Relaxed point defects in Mg2CuGaS4 (Pmn21)

Each is one defect in a periodic cell, named by the atoms that it adds and removes. Nearby atoms may have rearranged, and its site needn't be the most stable one. Unless it was free, the lattice is the bulk crystal's, which may come from another functional.

Mg in place of one Cu atom (Cu7Ga8Mg17S32, charge +1), loosely relaxed in r2SCAN:
64
Lattice="7.7609 6.7055 -6.3443 7.7609 -6.7055 -6.3443 -7.7609 6.7055 -6.3443" pbc="T T T"
S 7.762 5.722 -16.724
Mg 5.838 4.532 -15.856
Mg 9.687 4.532 -15.857
Cu 3.884 7.8 -15.857
S 3.905 0.979 -13.554
S 7.763 1.047 -13.555
S 11.62 0.979 -13.554
S 3.873 7.687 -13.545
S 2.038 4.472 -13.446
S 5.822 4.531 -13.403
S 9.703 4.531 -13.404
S 1.967 11.261 -13.409
Mg 1.975 2.117 -12.673
Mg 5.815 2.189 -12.679
Mg 9.712 2.19 -12.679
Ga 3.938 5.586 -12.683
Cu 7.763 5.622 -12.679
Mg 1.994 8.949 -12.664
Cu 0.002 12.339 -12.687
S 3.868 -1.043 -10.408
S 11.658 -1.044 -10.409
S 3.873 5.644 -10.41
S 7.762 5.718 -10.374
S 7.763 -0.988 -10.316
S 0.002 5.711 -10.305
S -1.914 2.176 -10.231
S 1.918 2.178 -10.231
S 5.839 2.181 -10.228
S 9.687 2.181 -10.228
S -1.918 8.882 -10.219
S 1.92 8.882 -10.22
Mg 5.8 -2.212 -9.581
Mg 9.727 -2.213 -9.581
Ga 7.763 1.156 -9.556
Ga 0.002 1.123 -9.516
Cu 3.879 1.096 -9.513
Mg -1.958 4.494 -9.469
Mg 1.962 4.495 -9.468
Mg 5.835 4.532 -9.513
Mg 9.69 4.533 -9.514
Cu -3.879 7.789 -9.516
Cu 3.881 7.787 -9.516
Ga 0.001 7.877 -9.483
S 7.763 -5.633 -7.239
S 0.002 1.049 -7.24
S 3.892 0.98 -7.2
S 7.763 1.162 -7.234
S 5.726 -2.232 -7.102
S 5.797 4.556 -7.063
S -1.952 4.523 -7.029
S 1.955 4.522 -7.028
Mg 7.763 -1.099 -6.392
Mg 5.79 -4.588 -6.328
Ga 3.826 -1.119 -6.335
Mg -1.942 2.168 -6.346
Mg 1.946 2.167 -6.347
Mg 5.77 2.243 -6.319
Ga -3.873 5.581 -6.343
Cu 0.002 5.612 -6.3
Ga 3.876 5.581 -6.344
S 3.892 -1.06 -4.063
S -1.921 2.152 -3.899
S 1.925 2.153 -3.9
Ga 0.002 1.123 -3.178

Ga in place of one S atom (Cu8Ga9Mg16S31, charge +1), relaxed in r2SCAN:
64
Lattice="7.7609 6.7055 -6.3443 7.7609 -6.7055 -6.3443 -7.7609 6.7055 -6.3443" pbc="T T T"
S 7.668 5.526 -16.797
Mg 5.76 4.484 -15.804
Mg 9.627 4.498 -15.834
S 11.559 0.945 -13.561
S 7.721 1.052 -13.563
S 3.917 7.673 -13.534
S 3.809 1.021 -13.438
S 9.742 4.533 -13.387
S 5.846 4.572 -13.373
S 1.969 11.226 -13.419
S 1.959 4.447 -13.283
Cu 7.837 5.816 -12.811
Mg 5.794 2.217 -12.681
Mg 9.667 2.183 -12.666
Cu 0.017 5.605 -12.657
Ga 3.891 5.559 -12.689
Mg 1.998 8.89 -12.67
Mg 1.775 2.076 -12.611
S 7.782 5.75 -10.461
S 3.799 -1.007 -10.378
S 3.966 5.667 -10.412
S 11.589 -1.075 -10.325
S 7.728 -0.989 -10.304
S -2.045 2.142 -10.324
S 0.007 5.701 -10.335
Ga 0.012 1.084 -10.165
S 5.918 2.202 -10.217
S 9.682 2.185 -10.217
S -1.99 8.848 -10.181
S 1.89 8.859 -10.214
Mg 5.776 -2.2 -9.534
Ga 7.813 1.122 -9.47
Cu 11.596 1.077 -9.489
Mg -1.921 4.45 -9.499
Mg 9.688 4.542 -9.527
Mg 5.89 4.55 -9.503
Ga -0.06 7.848 -9.504
Cu 3.876 7.801 -9.532
Mg 9.639 -2.203 -9.413
Ga 2.163 2.193 -9.365
Cu -3.931 7.759 -9.417
Cu 4.281 0.924 -9.313
Mg 2.021 5.088 -9.208
S 0.214 1.184 -7.559
S 7.634 -5.707 -7.26
S 7.797 1.048 -7.192
S 5.817 -2.162 -7.078
S 3.929 0.977 -7.077
S 5.733 4.503 -7.07
S -1.975 4.529 -7.038
S 1.915 4.56 -6.875
Mg -1.816 2.126 -6.466
Mg 5.7 -4.503 -6.412
Cu 7.732 5.532 -6.407
Ga 3.905 -1.179 -6.293
Mg 5.877 2.208 -6.277
Ga -3.896 5.578 -6.348
Cu -0.066 5.647 -6.261
Mg 1.965 2.181 -6.214
Ga 3.877 5.579 -6.248
S 3.908 -1.066 -4.018
S -1.935 2.181 -3.975
S 1.897 2.171 -3.801
Ga -0.05 1.124 -3.194

Ga in place of one S atom (Cu8Ga9Mg16S31, charge +3), loosely relaxed in r2SCAN:
64
Lattice="7.7609 6.7055 -6.3443 7.7609 -6.7055 -6.3443 -7.7609 6.7055 -6.3443" pbc="T T T"
S 7.774 5.705 -16.712
Mg 5.812 4.511 -15.82
Mg 9.714 4.482 -15.828
Cu 3.858 7.784 -15.819
Mg 2.017 2.124 -13.688
S 3.874 7.588 -13.504
S 1.917 4.494 -13.371
S 5.802 4.476 -13.371
S 9.706 4.482 -13.392
S 1.981 11.193 -13.354
Mg 5.897 2.132 -12.683
Ga 3.854 5.472 -12.663
Cu 7.759 5.571 -12.682
Mg 1.943 8.828 -12.709
Cu 0.031 12.242 -12.662
Mg 9.704 2.174 -12.63
Cu -0.032 5.564 -12.628
S 11.643 -1.064 -10.385
S 3.852 -0.995 -10.369
S 7.729 -0.985 -10.417
S 7.783 5.715 -10.39
S 3.76 5.425 -10.32
S 0.051 5.726 -10.327
S -2.053 8.922 -10.292
S -1.991 2.192 -10.24
S 5.911 2.204 -10.238
S 9.697 2.161 -10.194
S 1.876 8.819 -10.237
Ga -0.192 7.892 -9.666
Ga 2.617 3.112 -9.622
Cu 3.889 7.728 -9.567
Mg 5.807 -2.174 -9.5
Mg 9.65 -2.075 -9.481
Ga 7.798 1.097 -9.49
Mg 5.889 4.545 -9.487
Mg 9.705 4.515 -9.464
Mg -1.902 4.559 -9.468
Cu -3.888 7.716 -9.502
Ga -0.386 0.936 -9.366
Cu 4.156 1.065 -9.402
Mg 1.875 6.236 -8.723
S 0.08 7.669 -7.334
S 7.7 -5.741 -7.208
S 3.823 0.949 -7.166
S -0.012 1.018 -7.18
S 7.751 0.98 -7.225
S -3.74 7.604 -7.197
S 3.8 7.557 -7.228
S 2.048 4.378 -7.132
S 5.853 4.483 -7.051
S 5.791 -2.215 -7.049
S -1.958 4.452 -7.023
Mg 5.767 -4.559 -6.381
Mg 5.805 2.136 -6.406
Cu -0.021 5.555 -6.36
Ga 3.869 -1.202 -6.337
Mg -2.003 2.132 -6.308
Ga -3.862 5.516 -6.309
Ga 3.954 5.451 -6.286
Mg 1.936 2.093 -6.176
S 3.883 -1.089 -4.065
S -1.996 2.155 -3.865
S 1.854 2.191 -3.711
Ga -0.128 1.069 -3.14

Ga in place of one S atom (Cu8Ga9Mg16S31, charge -1), loosely relaxed in r2SCAN:
64
Lattice="7.7609 6.7055 -6.3443 7.7609 -6.7055 -6.3443 -7.7609 6.7055 -6.3443" pbc="T T T"
S 7.761 5.667 -16.674
Cu 3.828 7.803 -15.781
Mg 5.788 4.599 -15.744
Mg 9.732 4.591 -15.747
S 3.87 0.974 -13.521
S 11.652 0.977 -13.52
S 7.759 1.171 -13.483
S 1.992 4.45 -13.544
S 3.817 7.695 -13.475
S 1.97 11.234 -13.394
S 5.762 4.608 -13.29
S 9.762 4.607 -13.293
Mg 1.946 2.175 -12.656
Mg 5.779 2.23 -12.679
Mg 9.741 2.229 -12.68
Ga 3.771 5.573 -12.639
Cu 7.764 5.664 -12.599
Mg 1.895 8.9 -12.577
Cu 0.001 12.287 -12.65
Ga -0.007 5.832 -10.77
S 3.891 -1.017 -10.37
S 11.629 -1.016 -10.372
S 7.762 -0.911 -10.363
S 3.597 5.6 -10.346
S 7.762 5.671 -10.288
S -1.943 2.074 -10.201
S 1.945 2.075 -10.202
S 5.794 2.244 -10.239
S 9.729 2.247 -10.24
S -1.988 9.03 -10.141
S 1.977 9.021 -10.142
Mg 5.843 -2.209 -9.634
Mg 9.68 -2.208 -9.629
Ga 7.762 1.259 -9.558
Ga 0.002 1.076 -9.521
Mg 5.695 4.576 -9.504
Mg 9.831 4.579 -9.506
Cu -3.849 7.761 -9.496
Ga -0.011 7.847 -9.483
Cu 3.846 7.762 -9.494
Cu 3.932 1.096 -9.436
Mg -1.624 4.333 -9.321
Mg 1.628 4.337 -9.327
S 7.761 1.099 -7.307
S 7.761 -5.671 -7.186
S 5.769 -2.256 -7.203
S 0.001 1.068 -7.222
S 3.945 0.988 -7.131
S 5.793 4.528 -7.047
S -1.964 4.497 -6.911
S 1.964 4.498 -6.913
Cu 7.76 -1.196 -6.664
Mg 5.817 -4.528 -6.311
Ga 3.991 -1.133 -6.294
Mg -1.973 2.128 -6.297
Mg 1.974 2.129 -6.299
Ga -3.899 5.576 -6.299
Ga 3.899 5.578 -6.301
Cu 0.002 5.695 -6.336
Mg 5.866 2.194 -6.231
S 4.172 -1.105 -4.001
S -1.92 2.099 -3.858
S 1.919 2.103 -3.859
Ga 0 1.088 -3.126

Ga in place of one S atom (Cu8Ga9Mg16S31, charge -3), relaxed in r2SCAN:
64
Lattice="7.7609 6.7055 -6.3443 7.7609 -6.7055 -6.3443 -7.7609 6.7055 -6.3443" pbc="T T T"
S 7.662 5.611 -16.739
Mg 5.792 4.551 -15.767
Mg 9.65 4.677 -15.829
Cu 3.849 7.79 -15.794
S 1.946 4.597 -13.554
S 11.67 1.038 -13.517
S 7.693 1.142 -13.54
S 3.882 7.736 -13.495
S 9.754 4.53 -13.365
S 1.964 11.212 -13.386
S 5.73 4.484 -13.319
Mg 9.704 2.193 -12.693
Mg 1.939 2.255 -12.655
Cu 0.037 5.647 -12.7
Ga 3.815 5.595 -12.682
Mg 5.667 2.141 -12.594
Cu 7.739 5.57 -12.618
Mg 1.979 8.912 -12.587
S 3.948 -1.174 -10.42
S 11.627 -1.042 -10.371
S 3.862 5.798 -10.412
S -0.05 5.872 -10.389
S 7.761 -0.982 -10.333
S 7.708 5.621 -10.311
S -2.024 2.126 -10.235
S 5.88 2.101 -10.168
S 9.695 2.17 -10.242
Ga 2.214 2.296 -10.186
S -2.019 8.939 -10.186
S 1.874 8.978 -10.143
Mg 9.696 -2.308 -9.662
Ga 0.181 1.243 -9.683
Mg 5.87 -2.219 -9.46
Ga 7.808 1.138 -9.488
Mg -1.818 4.418 -9.528
Mg 5.689 4.462 -9.539
Mg 9.676 4.49 -9.483
Mg 1.862 4.661 -9.501
Ga -0.083 7.943 -9.486
Cu 3.872 7.902 -9.484
Cu 3.924 0.913 -9.374
Mg 1.997 2.196 -7.539
S 7.8 -5.679 -7.287
S -3.912 7.641 -7.275
S -0.058 0.935 -7.217
S 7.799 1.121 -7.196
S 4.031 0.874 -7.075
S -1.93 4.524 -7.069
S 5.745 4.535 -7.085
S 5.857 -2.229 -7.016
S 1.935 4.67 -6.99
Ga -3.867 5.567 -6.359
Mg 5.898 -4.568 -6.286
Mg -1.861 2.17 -6.334
Mg 5.832 2.226 -6.28
Ga 3.863 5.619 -6.31
Cu 7.728 5.595 -6.343
Cu -0.041 5.688 -6.307
Ga 3.935 -1.198 -6.247
S 1.888 2.1 -4.05
S 3.915 -1.157 -3.977
S -1.892 2.184 -3.882
Ga 0.045 1.097 -3.227
Cu 3.778 1.053 -3.232

Ga in place of one S atom (Cu8Ga9Mg16S31, charge +2, atomic moments summing to 0.7 μB), loosely relaxed in r2SCAN:
64
Lattice="7.7609 6.7055 -6.3443 7.7609 -6.7055 -6.3443 -7.7609 6.7055 -6.3443" pbc="T T T"
S 7.822 5.832 -16.681
Mg 9.682 4.524 -15.849
Mg 5.881 4.668 -15.816
Cu 3.891 7.779 -15.837
Mg 1.986 2.125 -13.678
S 4.003 0.906 -13.528
S 3.851 7.595 -13.522
S 1.901 4.499 -13.378
S 5.78 4.484 -13.371
S 9.705 4.473 -13.395
S 1.974 11.2 -13.358
Mg 5.896 2.14 -12.701
Ga 3.837 5.489 -12.653
Cu 7.749 5.568 -12.684
Mg 1.942 8.838 -12.695
Mg 9.708 2.16 -12.645
Cu -0.051 5.572 -12.64
Cu 0.024 12.252 -12.603
S 11.63 -1.068 -10.407
S 3.87 -1.007 -10.368
S 7.738 -1.004 -10.412
S 7.745 5.683 -10.378
S 5.956 2.181 -10.26
S 3.738 5.454 -10.348
S -0.006 5.764 -10.343
S -2.041 9.014 -10.253
S -1.968 2.186 -10.218
S 9.718 2.159 -10.204
S 1.864 8.842 -10.227
Cu 3.887 7.701 -9.594
Ga -0.202 7.922 -9.65
Mg 5.812 -2.201 -9.504
Mg 9.661 -2.093 -9.482
Ga 7.825 1.091 -9.502
Ga 0.059 1.304 -9.484
Ga 2.424 2.745 -9.476
Mg -1.931 4.525 -9.499
Mg 5.815 4.512 -9.504
Mg 9.686 4.51 -9.469
Cu -3.862 7.753 -9.498
Cu 4.225 1.033 -9.368
Mg 1.869 6.152 -8.79
S 0.078 7.654 -7.33
S 7.67 -5.743 -7.217
S -0.007 1.007 -7.165
S 7.751 0.994 -7.231
S 3.795 7.54 -7.242
S 5.777 -2.229 -7.051
S 3.837 0.946 -7.134
S 2.011 4.33 -7.136
S 5.854 4.484 -7.059
S -1.964 4.454 -7.039
Mg -1.984 2.109 -6.364
Mg 5.813 2.153 -6.368
Cu 0.002 5.514 -6.368
Mg 5.752 -4.571 -6.319
Ga 3.861 -1.216 -6.324
Ga 3.935 5.428 -6.309
Ga -3.861 5.512 -6.312
Mg 1.894 2.039 -6.129
S 3.863 -1.062 -4.052
S -2.005 2.149 -3.901
S 1.841 2.174 -3.68
Ga -0.161 1.046 -3.147

Ga in place of one S atom (Cu8Ga9Mg16S31, charge -2, atomic moments summing to 0.5 μB), relaxed in r2SCAN:
64
Lattice="7.7609 6.7055 -6.3443 7.7609 -6.7055 -6.3443 -7.7609 6.7055 -6.3443" pbc="T T T"
S 7.662 5.624 -16.734
Mg 5.786 4.51 -15.801
Mg 9.632 4.597 -15.85
Cu 3.871 7.788 -15.817
S 11.665 1.019 -13.515
S 7.718 1.113 -13.548
S 1.943 4.586 -13.53
S 3.877 7.722 -13.516
S 5.741 4.486 -13.356
S 9.738 4.523 -13.385
S 1.953 11.22 -13.373
Mg 1.952 2.239 -12.694
Mg 9.709 2.187 -12.682
Cu 0.019 5.623 -12.678
Ga 3.83 5.587 -12.706
Mg 5.709 2.149 -12.641
Cu 7.735 5.555 -12.635
Mg 1.972 8.898 -12.62
S 11.619 -1.053 -10.375
S 3.874 -1.045 -10.392
S -0.004 5.768 -10.359
S 3.904 5.775 -10.43
S 7.739 -0.978 -10.33
S 7.735 5.662 -10.333
S -1.996 2.151 -10.229
Ga 2.174 2.221 -10.175
S 5.931 2.159 -10.206
S 9.705 2.171 -10.229
S -1.969 8.884 -10.204
S 1.891 8.925 -10.175
Mg 9.675 -2.295 -9.641
Ga 0.107 1.182 -9.617
Mg 5.81 -2.174 -9.474
Ga 7.822 1.131 -9.481
Mg -1.88 4.452 -9.5
Mg 5.756 4.505 -9.529
Mg 9.673 4.502 -9.476
Mg 1.981 4.665 -9.455
Ga -0.046 7.87 -9.491
Cu 3.883 7.876 -9.482
Cu 4.096 1.039 -9.341
Mg 1.965 2.19 -7.388
S 7.794 -5.667 -7.3
S -3.899 7.658 -7.289
S -0.1 0.94 -7.203
S 7.788 1.089 -7.195
S 4.008 0.892 -7.073
S 5.747 4.535 -7.079
S 5.831 -2.217 -7.026
S -1.967 4.532 -7.039
S 1.914 4.66 -6.992
Mg 5.888 -4.56 -6.301
Ga 3.91 -1.203 -6.262
Mg -1.91 2.177 -6.316
Mg 5.839 2.223 -6.294
Ga -3.894 5.597 -6.345
Ga 3.861 5.606 -6.309
Cu 7.726 5.617 -6.346
Cu -0.065 5.682 -6.293
S 1.887 2.128 -4.084
S 3.894 -1.13 -3.994
S -1.915 2.211 -3.873
Cu 3.772 1.083 -3.252
Ga 0.043 1.132 -3.24

Ga in place of one Cu atom (Cu7Ga9Mg16S32, charge +2), loosely relaxed in r2SCAN:
64
Lattice="7.7609 6.7055 -6.3443 7.7609 -6.7055 -6.3443 -7.7609 6.7055 -6.3443" pbc="T T T"
S 7.763 5.713 -16.72
Mg 5.831 4.542 -15.854
Mg 9.695 4.542 -15.854
S 7.763 1.045 -13.596
S 3.872 7.696 -13.552
S 3.889 0.993 -13.543
S 11.637 0.992 -13.542
S 1.899 4.545 -13.401
S 5.773 4.516 -13.398
S 9.751 4.515 -13.398
S 1.957 11.248 -13.408
Mg 1.94 2.104 -12.662
Mg 5.815 2.171 -12.666
Mg 9.712 2.17 -12.666
Ga 3.935 5.628 -12.652
Cu 7.763 5.601 -12.696
Mg 2.01 8.948 -12.653
Cu 0.002 12.327 -12.679
S 3.881 -1.049 -10.408
S 7.762 -0.995 -10.367
S 11.645 -1.049 -10.408
S 0.001 5.717 -10.399
S 3.867 5.656 -10.395
S 7.763 5.715 -10.39
S -1.915 2.167 -10.232
S 1.918 2.168 -10.231
S 5.846 2.175 -10.202
S 9.68 2.175 -10.201
S -1.933 8.886 -10.221
S 1.937 8.886 -10.222
Mg 5.822 -2.207 -9.597
Mg 9.703 -2.207 -9.598
Ga 7.763 1.122 -9.589
Ga 0.002 1.111 -9.512
Cu 3.881 1.087 -9.52
Cu 11.643 1.086 -9.52
Mg -1.976 4.471 -9.479
Mg 1.979 4.472 -9.479
Mg 5.842 4.539 -9.512
Mg 9.684 4.539 -9.512
Cu -3.884 7.795 -9.5
Cu 3.887 7.794 -9.499
Ga 0.002 7.936 -9.513
S 7.763 -5.659 -7.252
S 0.002 1.036 -7.238
S 3.893 0.99 -7.208
S 7.762 1.04 -7.193
S 5.867 -2.159 -7.055
S 5.807 4.543 -7.064
S -1.958 4.529 -7.049
S 1.961 4.529 -7.05
Cu 0.002 5.607 -6.355
Mg 5.825 -4.602 -6.318
Ga 3.828 -1.078 -6.308
Ga 7.764 -1.073 -6.346
Mg -1.933 2.177 -6.345
Mg 1.938 2.176 -6.345
Mg 5.755 2.243 -6.308
Ga -3.883 5.582 -6.348
Ga 3.885 5.581 -6.348
S 3.898 -1.05 -4.051
S -1.924 2.16 -3.89
S 1.926 2.159 -3.891
Ga 0.002 1.118 -3.189

Ga in place of one Mg atom (Cu8Ga9Mg15S32, charge -1), loosely relaxed in r2SCAN:
64
Lattice="7.7609 6.7055 -6.3443 7.7609 -6.7055 -6.3443 -7.7609 6.7055 -6.3443" pbc="T T T"
S 7.735 5.738 -16.716
Mg 9.676 4.54 -15.892
Mg 5.824 4.522 -15.84
S 7.756 1.097 -13.59
S 1.878 4.716 -13.588
S 11.716 1.036 -13.526
S 3.876 7.737 -13.538
S 5.722 4.477 -13.396
S 9.703 4.521 -13.433
S 1.952 11.202 -13.391
Ga 3.793 5.59 -12.762
Mg 5.709 2.116 -12.711
Mg 9.733 2.187 -12.709
Mg 1.929 8.874 -12.68
Cu 0.038 12.461 -12.706
Cu 7.695 5.468 -12.597
Ga 2.43 2.374 -12.396
S 3.872 -1.061 -10.461
S 3.825 5.647 -10.453
S 7.715 -0.976 -10.395
S 11.661 -1.028 -10.396
S -0.034 5.737 -10.392
S 9.656 2.161 -10.256
S 7.755 5.698 -10.303
S -1.912 8.911 -10.268
S -1.929 2.166 -10.244
S 5.803 2.171 -10.25
S 1.918 8.881 -10.226
Mg 9.682 -2.216 -9.654
S 1.833 2.188 -9.578
Mg 5.809 -2.18 -9.509
Cu 3.891 1.043 -9.49
Ga 7.731 1.132 -9.539
Cu 11.628 1.121 -9.506
Mg -1.932 4.498 -9.499
Mg 5.778 4.53 -9.543
Mg 9.675 4.483 -9.49
Ga -0.019 7.849 -9.527
Cu 3.876 7.767 -9.501
Ga -0.111 1.085 -9.361
Mg 1.885 4.595 -9.444
S -3.736 7.494 -7.463
S 7.726 1.114 -7.257
S 8.022 -5.531 -7.21
S 3.943 0.928 -7.163
S 5.806 -2.199 -7.066
S -0.147 0.902 -7.091
S 5.824 4.593 -7.081
S -1.91 4.438 -7.047
S 1.983 4.639 -7.001
Mg 1.891 2.174 -6.698
Mg 5.979 -4.552 -6.363
Ga 3.881 -1.189 -6.35
Cu 7.722 -1.035 -6.37
Mg 5.799 2.247 -6.36
Ga -3.847 5.523 -6.42
Cu -0.034 5.666 -6.356
Ga 3.921 5.632 -6.326
Mg -1.98 2.148 -6.216
S 3.863 -1.143 -4.088
S 1.922 2.168 -4.106
S -1.891 2.16 -3.791
Cu 3.854 1.074 -3.381
Ga 0.105 1.148 -3.143

Ga in place of one Mg atom (Cu20Ga21Mg39S80, charge +1), relaxed in r2SCAN:
160
Lattice="-15.5219 0 0 -7.7609 -6.7055 12.6886 -7.7609 13.411 6.3443" pbc="T T T"
S -15.534 -0.996 2.312
S -11.656 -1.049 2.3
S -7.769 -0.987 2.317
S -3.886 -1.05 2.289
S -13.596 2.161 2.325
S -17.452 2.186 2.456
S -9.68 2.184 2.46
S -5.847 2.176 2.457
Ga -15.561 1.11 3.143
Cu -11.643 1.106 3.159
Ga -7.759 1.123 3.176
Cu -3.89 1.094 3.185
Mg -17.461 4.538 3.193
Mg -13.59 4.534 3.168
Mg -9.672 4.524 3.2
Mg -5.831 4.523 3.183
S -15.498 1.073 5.418
S -19.399 0.99 5.495
S -11.654 1 5.467
S -7.762 1.057 5.461
S -19.404 7.701 5.491
S -11.644 7.7 5.489
S -15.53 7.769 5.457
S -7.767 7.762 5.452
S -17.484 -2.17 5.638
S -13.567 -2.178 5.632
S -9.731 -2.174 5.638
S -5.803 -2.17 5.631
S -17.488 4.531 5.636
S -13.56 4.522 5.611
S -9.722 4.53 5.642
S -5.799 4.535 5.634
S -21.345 11.242 5.624
S -13.561 11.241 5.632
S -17.519 11.288 5.628
S -9.712 11.261 5.626
Ga -19.407 -1.125 6.345
Cu -15.522 -1.074 6.333
Ga -11.651 -1.121 6.333
Cu -7.766 -1.092 6.346
Mg -17.465 2.185 6.346
Cu -15.521 5.614 6.338
Ga -11.641 5.583 6.343
Cu -7.76 5.618 6.35
Mg -17.479 8.911 6.344
Mg -9.708 8.899 6.346
Ga -11.644 12.287 6.349
Cu -7.76 12.339 6.348
Mg -13.566 2.192 6.371
Mg -9.713 2.184 6.352
Mg -5.811 2.189 6.353
Ga -19.406 5.584 6.354
Mg -21.341 8.878 6.352
Mg -13.577 8.891 6.353
Ga -19.45 12.268 6.373
Cu -15.526 12.318 6.35
S -19.409 -1.059 8.639
S -15.522 -0.974 8.647
S -11.647 -1.044 8.62
S -11.652 5.65 8.628
S -19.404 5.654 8.638
S -7.76 -0.988 8.663
S -15.522 5.719 8.653
S -7.765 5.72 8.663
S -17.452 -4.532 8.818
S -13.608 -4.531 8.811
S -9.665 -4.53 8.832
S -5.823 -4.519 8.779
S -21.364 2.177 8.808
S -17.446 2.175 8.802
S -13.604 2.186 8.813
S -9.677 2.175 8.809
S -21.366 8.879 8.803
S -17.444 8.888 8.796
S -13.607 8.884 8.808
S -9.682 8.881 8.799
Mg -21.359 -2.187 9.502
Mg -17.446 -2.177 9.504
Mg -13.595 -2.176 9.513
Mg -9.702 -2.168 9.514
Cu -19.405 1.092 9.522
Ga -15.525 1.134 9.517
Cu -11.642 1.099 9.522
Ga -7.757 1.129 9.519
Mg -21.355 4.527 9.524
Mg -17.452 4.525 9.524
Mg -13.597 4.532 9.538
Mg -9.698 4.527 9.523
Ga -23.287 7.832 9.518
Cu -19.401 7.802 9.526
Ga -15.528 7.832 9.51
Cu -11.644 7.799 9.519
Mg -21.364 11.211 9.534
Mg -17.451 11.223 9.529
Mg -13.597 11.229 9.521
Mg -9.712 11.215 9.531
S -15.537 -5.651 11.808
S -11.624 -5.713 11.837
S -7.67 -5.592 11.85
S -19.432 0.937 11.832
S -23.273 1.014 11.809
S -11.642 0.987 11.833
S -15.528 1.053 11.802
S -19.4 7.694 11.839
S -11.632 7.691 11.832
S -23.284 7.758 11.807
S -15.529 7.758 11.802
S -19.493 -5.651 11.873
S -21.329 -2.293 12.016
S -17.473 -2.18 11.966
S -13.56 -2.177 11.967
S -9.732 -2.175 11.966
S -25.247 4.522 11.982
S -21.32 4.521 11.978
S -17.486 4.52 11.983
S -13.562 4.537 11.996
Ga -21.336 -4.522 12.687
Mg -17.458 -4.5 12.71
Mg -13.573 -4.522 12.692
Mg -9.719 -4.495 12.705
Ga -19.363 -1.151 12.72
Cu -23.285 -1.128 12.699
Cu -15.513 -1.089 12.692
Ga -11.652 -1.121 12.694
Mg -25.224 2.171 12.693
Mg -21.341 2.179 12.697
Mg -17.488 2.167 12.686
Mg -13.576 2.184 12.691
Cu -23.283 5.608 12.69
Ga -19.404 5.577 12.689
Cu -15.529 5.616 12.706
Ga -11.637 5.582 12.696
Mg -25.23 8.89 12.7
Mg -21.335 8.882 12.698
Mg -17.473 8.888 12.702
Mg -13.57 8.889 12.655
S -19.393 -1.062 14.989
S -11.644 -1.053 14.978
S -23.283 -0.996 15.006
S -15.521 -0.987 15.002
S -27.164 5.666 14.993
S -23.282 5.719 15.004
S -19.406 5.657 14.976
S -15.521 5.735 15.031
S -25.2 2.177 15.149
S -21.364 2.172 15.148
S -17.445 2.176 15.141
S -13.602 2.173 15.145
Ga -15.487 7.858 15.828
Cu -27.162 1.095 15.868
Ga -23.283 1.131 15.861
Cu -19.402 1.097 15.869
Ga -15.524 1.128 15.856
Mg -25.214 4.524 15.857
Mg -21.35 4.522 15.864
Mg -17.465 4.521 15.859
Mg -13.585 4.512 15.85
Cu -27.178 7.813 15.884
Ga -23.287 7.83 15.863
Cu -19.404 7.8 15.868
